Relaxed structures: amorphous Ti70Cu23Mg7

A learned potential made each cell by melting and quenching, and DFT then relaxed it at 0 K.

A cell of the glass, with its volume free (Cu22Mg7Ti68), relaxed in r2SCAN:
97
Lattice="11.6472 0 0 0 11.6472 0 0 0 11.6472" pbc="T T T"
Cu 10.284 10.358 0.166
Cu 10.938 1.162 0.315
Cu 2.294 4.347 0.27
Ti 6.033 10.755 0.322
Ti 6.528 1.855 0.372
Ti 0.897 9.019 0.363
Ti 8.253 8.959 0.356
Ti 3.654 9.402 0.648
Cu 1.481 11.621 0.72
Ti 2.337 6.833 0.868
Ti 3.932 1.092 1.143
Ti 10.705 7.219 1.098
Ti 5.064 6.026 1.353
Cu 7.144 4.253 1.485
Cu 9.734 4.788 1.581
Ti 4.27 3.63 1.806
Cu 0.538 5.323 1.867
Mg 1.409 2.505 1.981
Ti 7.916 6.691 2.006
Ti 8.169 11.233 2.095
Mg 9.607 2.164 2.33
Ti 6.617 8.833 2.437
Ti 11.318 10.795 2.35
Ti 2.46 10.726 2.925
Ti 3.82 8.161 3.008
Ti 9.479 8.981 3.027
Ti 6.206 2.296 3.062
Ti 0.959 8.067 3.056
Ti 5.301 11.201 3.08
Cu 10.204 6.437 3.423
Ti 2.841 5.624 3.509
Ti 5.878 5.824 3.735
Ti 3.655 1.558 3.784
Ti 8.415 4.575 3.836
Ti 11.52 4.461 4.129
Mg 0.24 1.339 4.21
Cu 7.915 1.008 4.368
Cu 2.028 3.26 4.619
Ti 9.821 11.214 4.803
Cu 9.767 2.548 4.919
Ti 8.166 7.266 4.851
Cu 5.433 8.382 4.865
Ti 7.282 10.135 4.853
Ti 4.738 3.765 5.065
Ti 0.754 10.106 5.08
Ti 3.948 10.414 5.335
Cu 7.301 3.055 5.449
Mg 11.234 7.447 5.543
Ti 2.389 7.934 5.451
Ti 5.715 0.962 5.552
Ti 2.143 0.731 6.004
Ti 4.44 6.293 6.029
Ti 9.777 5.075 6.188
Ti 1.892 5.208 6.233
Ti 6.989 5.295 6.47
Ti 9.322 9.385 6.698
Ti 0.125 3.048 6.812
Cu 3.133 2.917 6.922
Ti 6.861 8.122 6.96
Ti 11.174 0.19 7.18
Cu 4.319 8.738 7.249
Ti 9.102 2.591 7.271
Cu 6.088 10.557 7.254
Ti 8.174 0.136 7.464
Ti 2.072 10.21 7.565
Cu 0.105 6.029 7.725
Ti 4.082 0.323 7.848
Mg 6.088 2.752 7.764
Ti 2.703 6.955 8.123
Ti 4.279 4.721 8.235
Ti 9.144 7.062 8.164
Ti 0.189 8.482 8.26
Ti 1.736 1.589 8.518
Cu 7.853 4.735 8.735
Ti 5.96 6.811 8.864
Ti 10.327 4.45 9.001
Cu 9.961 10.496 9.07
Ti 1.638 4.367 9.225
Ti 7.8 9.347 9.249
Ti 10.732 1.847 9.407
Cu 7.929 2.278 9.414
Ti 5.13 9.591 9.541
Ti 5.997 0.622 9.636
Ti 2.572 8.597 9.974
Mg 0.549 11.014 10.004
Ti 3.918 2.71 10.276
Cu 10.23 8.361 10.321
Ti 0.461 6.545 10.421
Ti 6.182 4.322 10.537
Ti 3.891 5.87 10.489
Ti 3.417 11.453 10.466
Ti 8.485 0.215 10.817
Mg 8.548 6.181 10.901
Cu 1.606 1.981 11.028
Ti 8.908 3.185 11.363
Ti 11.488 3.841 11.463
Ti 5.773 7.784 11.523

A cell of the glass, with its volume free (Cu24Mg7Ti72), relaxed in r2SCAN:
103
Lattice="11.8417 0 0 0 11.8417 0 0 0 11.8417" pbc="T T T"
Ti 3.018 3.843 0.162
Ti 10.247 9.485 0.218
Cu 5.671 7.883 0.398
Cu 1.222 9.991 0.37
Ti 4.095 1.233 0.624
Ti 11.149 0.257 0.678
Ti 0.231 3.141 0.744
Ti 9.489 2.584 0.803
Cu 6.01 10.683 0.79
Cu 3.456 6.287 1.099
Ti 8.258 7.355 1.136
Ti 10.005 5.149 1.187
Ti 7.086 1.51 1.264
Cu 5.762 5.486 1.492
Ti 11.243 7.361 1.641
Ti 3.998 9.405 1.661
Ti 8.697 11.197 1.749
Ti 1.218 5.148 1.989
Ti 5.032 3.158 2.232
Mg 2.146 11.424 2.252
Cu 11.681 10.004 2.407
Ti 2.297 2.601 2.508
Ti 7.791 4.149 2.564
Ti 1.735 8.084 2.561
Cu 4.904 7.356 2.768
Cu 9.376 8.966 2.837
Mg 6.664 9.242 2.803
Ti 5.324 0.191 2.879
Ti 11.755 1.242 3.05
Ti 9.038 1.722 3.258
Cu 7.204 6.665 3.322
Ti 3.429 5.291 3.491
Ti 11 3.776 3.558
Mg 9.594 6.227 3.912
Cu 6.608 2.273 4.186
Cu 5.914 4.898 4.237
Ti 0.771 6.071 4.266
Ti 10.43 11.061 4.273
Ti 7.608 11.487 4.37
Ti 3.278 0.89 4.512
Cu 3.271 7.734 4.543
Ti 4.336 10.099 4.521
Ti 11.275 8.458 4.717
Ti 1.544 10.063 4.699
Cu 4.273 3.175 4.779
Ti 1.515 3.599 5.066
Cu 8.63 3.804 5.142
Ti 8.262 8.511 5.06
Ti 5.705 7.349 5.246
Ti 10.278 1.779 5.532
Ti 0.889 0.841 5.595
Ti 5.372 0.62 6.086
Cu 7.821 6.01 6.063
Cu 6.354 9.981 6.054
Ti 3.705 5.544 6.212
Cu 7.89 1.443 6.294
Ti 10.9 5.149 6.256
Ti 1.644 7.693 6.288
Ti 6.253 3.748 6.448
Ti 9.104 10.454 6.483
Cu 9.961 7.824 6.778
Ti 2.807 11.251 6.837
Ti 3.187 2.269 6.988
Ti 0.04 10.188 6.963
Ti 4.148 8.6 7.095
Cu 1.474 4.993 7.276
Ti 0.155 2.617 7.483
Ti 5.594 6.374 7.897
Ti 7.226 8.474 7.872
Ti 9.24 3.088 7.963
Ti 10.266 0.459 8.063
Ti 7.574 11.366 8.232
Mg 8.988 6.067 8.343
Ti 4.944 10.912 8.424
Ti 6.279 1.836 8.452
Mg 11.825 7.217 8.475
Cu 1.313 0.672 8.558
Ti 4.413 4.088 8.573
Cu 11.366 4.668 8.796
Ti 2.943 6.649 8.876
Ti 9.788 9.507 8.933
Ti 2.148 9.331 8.99
Ti 6.966 4.327 9.199
Ti 1.889 3.541 9.382
Ti 3.615 1.248 9.596
Ti 4.761 8.556 9.829
Cu 7.157 6.997 10.136
Ti 0.064 10.99 10.113
Ti 11.254 2.011 10.179
Ti 8.216 2.088 10.309
Cu 9.836 4.22 10.495
Ti 6.075 0.241 10.621
Cu 0.192 8.328 10.697
Ti 9.304 11.672 10.716
Ti 4.925 5.754 10.785
Ti 9.726 7.019 10.839
Mg 7.492 9.423 10.863
Ti 3.477 10.726 11.027
Mg 0.634 5.692 11.058
Ti 5.759 3.046 11.234
Ti 2.602 8.008 11.48
Ti 1.688 1.146 11.643
Ti 7.743 4.908 11.695

A cell of the glass, with its volume free (Cu22Mg7Ti68), relaxed in r2SCAN:
97
Lattice="11.6223 0 0 0 11.6223 0 0 0 11.6223" pbc="T T T"
Ti 10.127 6.211 0.049
Mg 0.539 3.75 0.23
Cu 3.305 5.052 0.189
Ti 1.28 6.616 0.448
Cu 10.723 1.323 0.488
Ti 11.089 8.787 0.533
Cu 9.509 10.758 0.458
Ti 3.544 2.603 0.728
Ti 8.01 1.599 0.776
Ti 3.43 11.085 0.888
Ti 8.011 8.084 1
Ti 5.458 6.139 1.163
Ti 5.419 9.064 1.336
Ti 5.633 0.921 1.43
Ti 7.967 5.004 1.612
Cu 9.994 3.314 1.896
Ti 2.722 8.998 1.999
Ti 0.604 10.891 2.077
Ti 7.674 10.788 2.25
Ti 0.862 1.845 2.362
Ti 11.322 5.505 2.479
Ti 3.005 6.489 2.539
Ti 5.198 3.635 2.601
Ti 2.176 4.15 2.698
Cu 9.968 9.676 2.681
Ti 9.957 0.836 3.002
Ti 3.458 1.318 3.012
Ti 0.603 8.113 3.08
Ti 7.812 2.948 3.467
Mg 9.196 7.263 3.451
Cu 6.762 8.532 3.547
Ti 4.996 10.66 3.484
Ti 6.534 5.983 3.744
Ti 6.551 1.036 4.061
Cu 9.255 4.817 4.084
Ti 4.198 8.062 4.14
Ti 11.527 3.518 4.254
Ti 2.387 10.798 4.31
Ti 4.215 5.282 4.752
Ti 1.454 5.667 4.947
Ti 8.622 9.703 4.853
Ti 11.237 10.311 4.918
Ti 0.577 1.097 4.969
Ti 2.617 2.984 5.076
Cu 8.834 0.449 5.167
Cu 5.533 3.213 5.304
Cu 10.984 7.543 5.265
Cu 9.595 2.729 5.576
Ti 4.303 0.822 5.721
Ti 1.779 8.486 5.679
Ti 6.356 10.514 5.892
Ti 5.858 7.672 6.066
Mg 7.67 4.695 6.262
Ti 10.56 5.323 6.386
Cu 3.446 7.016 6.725
Mg 8.622 7.672 6.73
Ti 3.941 9.792 6.656
Mg 7.332 1.698 6.804
Ti 0.497 3.157 6.942
Ti 1.32 10.867 7.016
Ti 10.518 0.622 7.076
Cu 5.358 5.221 7.067
Cu 0.881 6.601 7.446
Ti 11.024 8.953 7.449
Mg 2.818 4.661 7.454
Ti 2.631 1.508 7.794
Ti 8.623 10.706 7.824
Ti 5.012 2.778 8.115
Ti 9.567 3.205 8.152
Ti 5.128 11.609 8.264
Cu 6.855 6.658 8.398
Ti 6.614 9.193 8.361
Cu 4.53 7.814 8.68
Ti 2.104 8.788 8.706
Cu 7.178 4.141 8.848
Ti 9.335 5.97 8.929
Ti 0.027 4.747 9.177
Ti 0.176 1.878 9.279
Cu 2.573 11.223 9.467
Cu 2.286 6.214 9.575
Ti 11.387 10.504 9.636
Ti 7.225 1.686 9.705
Mg 4.798 5.416 9.658
Ti 11.518 7.573 9.766
Ti 2.648 3.189 9.905
Ti 9.079 8.8 9.928
Ti 9.457 0.732 10.033
Cu 4.539 9.923 10.238
Ti 4.706 1.147 10.453
Cu 6.197 7.995 10.638
Ti 7.479 5.761 10.79
Ti 9.302 3.511 10.888
Ti 7.008 10.692 11.01
Ti 3.613 7.751 11.186
Cu 1.714 9.567 11.209
Ti 1.423 0.837 11.343
Ti 6.028 3.484 11.456

A cell of the glass, with its volume free (Cu24Mg7Ti72), relaxed in r2SCAN:
103
Lattice="11.8502 0 0 0 11.8502 0 0 0 11.8502" pbc="T T T"
Ti 6.972 0.039 0.064
Ti 7.187 4.574 0.301
Ti 9.719 11.802 0.332
Cu 7.629 7.626 0.391
Ti 11.801 1.704 0.786
Ti 2.511 3.527 0.78
Ti 9.449 5.886 0.811
Ti 0.699 7.419 0.974
Ti 9.26 2.72 1.14
Ti 11.703 4.427 1.191
Ti 3.409 6.575 1.163
Ti 5.279 8.793 1.29
Ti 8.145 9.809 1.318
Ti 6.529 2.31 1.801
Mg 2.228 0.123 1.913
Ti 11.646 10.148 1.999
Ti 5.162 11.564 2.019
Ti 2.656 9.189 2.102
Cu 3.932 2.003 2.238
Ti 6.598 6.481 2.233
Ti 10.046 7.979 2.16
Ti 4.746 4.624 2.348
Cu 10.246 0.596 2.694
Ti 7.763 0.071 2.83
Ti 8.401 4.508 2.922
Cu 1.536 2.522 3
Cu 10.948 5.767 3.209
Mg 1.829 5.312 3.32
Ti 6.987 8.825 3.539
Ti 10.879 2.954 3.624
Ti 4.038 7.446 3.722
Ti 0.459 8.088 3.777
Ti 9.554 9.805 4.047
Cu 6.263 3.945 4.144
Ti 0.474 0.265 4.194
Ti 5.733 1.301 4.344
Ti 3.653 3.279 4.417
Ti 8.96 7.029 4.352
Ti 5.046 10.35 4.511
Ti 3.207 0.653 4.671
Ti 8.291 2.22 4.666
Ti 2.341 9.918 4.72
Ti 6.454 6.334 5.059
Ti 9.87 0.364 5.19
Cu 7.401 11.226 5.345
Ti 9.059 4.546 5.469
Mg 0.028 5.286 5.605
Cu 1.979 7.067 5.73
Ti 1.252 2.566 5.773
Cu 11.517 10.229 5.76
Ti 3.917 5.591 6.032
Ti 4.637 8.297 6.208
Ti 7.666 8.414 6.15
Ti 10.744 7.842 6.268
Ti 10.586 2.61 6.459
Mg 6.316 3.651 6.615
Cu 5.583 0.732 6.795
Ti 1.565 0.044 6.916
Cu 9.168 10.376 6.877
Ti 3.844 10.756 6.911
Ti 3.549 2.391 7.03
Ti 1.543 9.007 7.11
Ti 8.588 6.037 7.342
Ti 8.046 0.925 7.409
Ti 6.567 10.196 7.617
Ti 2.116 4.628 7.726
Ti 10.886 0.343 7.758
Cu 0.753 6.789 8.057
Ti 6.104 7.186 8.136
Ti 8.634 3.349 8.298
Mg 11.204 4.64 8.418
Ti 10.999 9.479 8.375
Ti 3.331 7.161 8.501
Cu 8.581 8.603 8.525
Ti 1.081 2.103 8.652
Ti 4.579 4.798 8.747
Cu 5.799 2.369 8.776
Ti 3.757 0.675 9.043
Cu 10.416 7.069 8.996
Cu 4.493 9.348 9.031
Ti 2.092 10.435 9.287
Cu 6.219 0.027 9.464
Cu 6.86 4.593 9.571
Ti 8.96 11.18 9.579
Cu 3.084 3.141 9.893
Ti 10.302 1.791 10.032
Cu 0.811 8.221 10.022
Ti 8.172 6.615 10.096
Ti 11.674 11.476 10.22
Mg 6.758 9.298 10.425
Ti 2.216 5.712 10.484
Ti 7.634 2.189 10.583
Cu 0.632 3.606 10.677
Ti 9.658 4.234 10.732
Cu 11.477 6.107 10.875
Ti 5.282 6.8 10.853
Ti 2.192 1.038 11.165
Mg 10.219 8.809 11.187
Ti 3.046 8.354 11.289
Ti 4.207 10.783 11.263
Ti 4.821 1.736 11.516
Cu 4.676 4.358 11.459
Cu 1.366 10.234 11.849

A cell of the glass, with its volume free (Cu22Mg7Ti68), relaxed in r2SCAN:
97
Lattice="11.6202 0 0 0 11.6202 0 0 0 11.6202" pbc="T T T"
Ti 2.71 6.951 0.07
Ti 7.733 7.464 0.056
Ti 2.047 0.492 0.438
Ti 8.908 10.342 0.363
Ti 4.784 11.183 0.406
Cu 10.542 0.851 0.545
Ti 7.405 1.015 0.473
Mg 4.949 8.433 0.456
Ti 0.342 3.111 0.812
Ti 0.105 10.098 0.89
Ti 7.603 4.841 1.29
Ti 4.136 1.923 1.392
Ti 10.262 5.251 1.537
Ti 4.486 4.676 1.644
Ti 1.554 5.295 1.607
Ti 9.821 8.125 1.645
Cu 2.656 9.572 1.557
Cu 5.99 6.798 2.071
Ti 7.269 9.217 2.136
Ti 9.247 2.387 2.259
Cu 0.669 1.275 2.543
Ti 1.044 7.911 2.481
Ti 6.351 0.174 2.742
Ti 6.482 2.891 2.709
Cu 4.783 9.605 2.716
Ti 3.579 7.139 2.857
Ti 9.264 11.165 2.896
Ti 3.074 0.056 3.111
Ti 2.576 3.099 3.224
Ti 11.533 3.809 3.458
Cu 11.037 6.391 3.528
Mg 0.555 10.548 3.579
Ti 8.001 6.874 3.669
Ti 8.857 4.347 3.826
Ti 10.156 8.723 4.215
Mg 5.374 5.129 4.321
Cu 5.693 8.043 4.351
Ti 10.763 1.424 4.457
Ti 1.954 5.699 4.463
Ti 4.667 1.706 4.569
Ti 7.842 1.187 4.694
Ti 3.045 9.236 4.716
Cu 5.266 10.794 4.759
Ti 7.636 9.802 4.911
Ti 1.888 1.518 5.454
Ti 9.779 10.979 5.734
Cu 7.494 5.109 5.758
Ti 10.213 6.039 5.758
Ti 0.752 7.911 5.793
Ti 3.942 6.977 6.043
Ti 0.349 3.9 6.124
Cu 6.193 3.116 6.163
Ti 9.231 3.128 6.177
Ti 0.885 10.582 6.245
Ti 3.466 3.925 6.278
Cu 7.317 7.475 6.258
Cu 3.508 11.256 6.294
Ti 5.447 9.179 6.847
Ti 9.677 8.454 6.942
Mg 6.126 0.516 7.001
Ti 1.816 5.892 7.301
Ti 11.376 1.438 7.37
Cu 3.961 1.738 7.423
Cu 8.782 1.027 7.453
Ti 2.771 8.967 7.471
Mg 5.718 5.458 7.76
Ti 8.679 5.455 7.905
Ti 7.884 10.159 7.971
Cu 10.403 10.852 8.177
Ti 1.831 3.176 8.34
Ti 1.989 0.041 8.427
Ti 10.579 3.796 8.531
Ti 11.066 6.591 8.46
Mg 7.382 2.843 8.646
Ti 0.452 9.202 8.66
Cu 4.608 10.696 8.844
Ti 7.398 7.548 8.903
Cu 4.744 3.42 8.982
Cu 3.389 5.394 9.134
Ti 4.603 7.978 9.229
Cu 1.95 7.36 9.41
Cu 6.334 0.689 9.744
Ti 9.136 0.476 9.931
Ti 9.541 8.769 9.879
Ti 3.755 1.304 10.095
Ti 0.646 1.883 10.125
Cu 7.412 4.971 10.091
Cu 11.566 11.037 10.309
Ti 0.793 5.086 10.435
Ti 6.753 9.832 10.37
Ti 9.677 5.931 10.562
Ti 2.598 9.831 10.589
Ti 5.289 5.853 10.867
Mg 9.269 3.162 11.081
Ti 2.967 3.721 11.167
Ti 0.039 7.596 11.337
Ti 5.823 3.143 11.383

A cell of the glass, with its volume free (Cu24Mg7Ti72), relaxed in r2SCAN:
103
Lattice="11.8488 0 0 0 11.8488 0 0 0 11.8488" pbc="T T T"
Ti 7.137 7.355 0.138
Ti 9.21 9.787 0.142
Ti 11.387 11.506 0.098
Ti 5.386 5.057 0.157
Cu 2.726 5.635 0.336
Ti 11.359 6.361 0.429
Mg 2.232 8.204 0.81
Ti 6.157 2.464 0.996
Ti 8.424 5.189 0.981
Ti 6.034 11.706 1.019
Ti 1.19 1.877 1.128
Cu 4.873 7.623 1.213
Ti 10.564 3.452 1.32
Mg 8.746 0.97 1.484
Cu 3.374 3.565 1.535
Ti 6.896 9.296 1.577
Cu 11.686 9.304 1.62
Ti 4.088 10.166 1.848
Ti 9.327 7.817 2.009
Ti 1.035 4.551 2.119
Ti 1.596 11.259 2.178
Ti 3.871 1.217 2.346
Cu 11.117 0.97 2.641
Ti 5.566 4.176 2.784
Ti 3.693 6.234 2.768
Ti 6.935 6.589 2.838
Mg 9.758 10.593 2.89
Mg 0.647 7.207 3.082
Ti 10.161 5.547 3.202
Cu 6.398 1.545 3.323
Ti 8.284 3.441 3.279
Ti 7.044 10.903 3.676
Ti 1.651 1.653 3.877
Ti 11.168 3.193 3.935
Cu 8.94 1.074 4.047
Ti 2.92 4.129 4.145
Mg 5.146 8.49 4.145
Cu 0.104 11.055 4.222
Cu 10.932 8.876 4.271
Mg 2.065 9.293 4.256
Ti 4.315 11.332 4.259
Cu 0.627 5.24 4.769
Ti 8.339 8.4 4.774
Ti 5.295 5.502 4.931
Ti 4.244 2.073 5.112
Cu 6.481 3.26 5.224
Ti 8.24 5.548 5.245
Ti 2.888 6.766 5.407
Cu 6.79 0.722 5.556
Ti 11.171 1.228 5.558
Ti 9.174 11.023 5.869
Ti 2.189 11.657 5.94
Ti 10.859 7.055 5.958
Ti 8.596 2.371 6.349
Ti 1.552 2.918 6.332
Cu 3.809 9.375 6.283
Ti 6.675 10.023 6.295
Ti 10.594 4.254 6.36
Ti 11.571 10.275 6.649
Ti 6.351 7.28 6.663
Ti 4.7 0.008 6.928
Ti 3.905 4.301 6.865
Ti 1.241 5.802 7.229
Ti 1.579 8.551 7.44
Cu 6.031 2.151 7.468
Ti 6.694 4.604 7.503
Ti 8.748 8.76 7.51
Cu 0.916 0.838 7.764
Ti 9.03 5.888 7.939
Ti 3.783 6.868 7.983
Ti 7.676 0.121 8.106
Ti 10.29 0.815 8.062
Cu 11.136 8.169 8.397
Ti 5.073 9.253 8.448
Ti 3.471 1.965 8.536
Ti 11.502 3.162 8.638
Ti 2.891 11.101 8.67
Ti 8.671 2.988 8.983
Ti 2.163 4.307 8.965
Cu 0.526 10.586 9.227
Ti 6.472 6.92 9.324
Cu 4.755 4.867 9.408
Ti 11.353 5.867 9.354
Ti 9.859 10.39 9.54
Ti 5.364 11.78 9.538
Cu 2.757 8.915 9.864
Ti 7.38 9.56 9.864
Mg 5.98 2.693 9.997
Ti 1.728 6.767 10.126
Ti 1.162 1.28 10.193
Cu 7.486 4.944 10.317
Ti 9.28 7.365 10.392
Ti 10.404 1.824 10.723
Cu 9.934 4.494 10.735
Cu 4.282 7.076 10.721
Ti 7.883 0.283 10.767
Ti 11.746 8.815 10.944
Cu 3.406 3.491 10.984
Ti 5.027 9.555 11.216
Ti 0.783 3.952 11.255
Ti 2.351 10.829 11.508
Ti 3.885 1.18 11.557
Cu 8.247 2.917 11.614
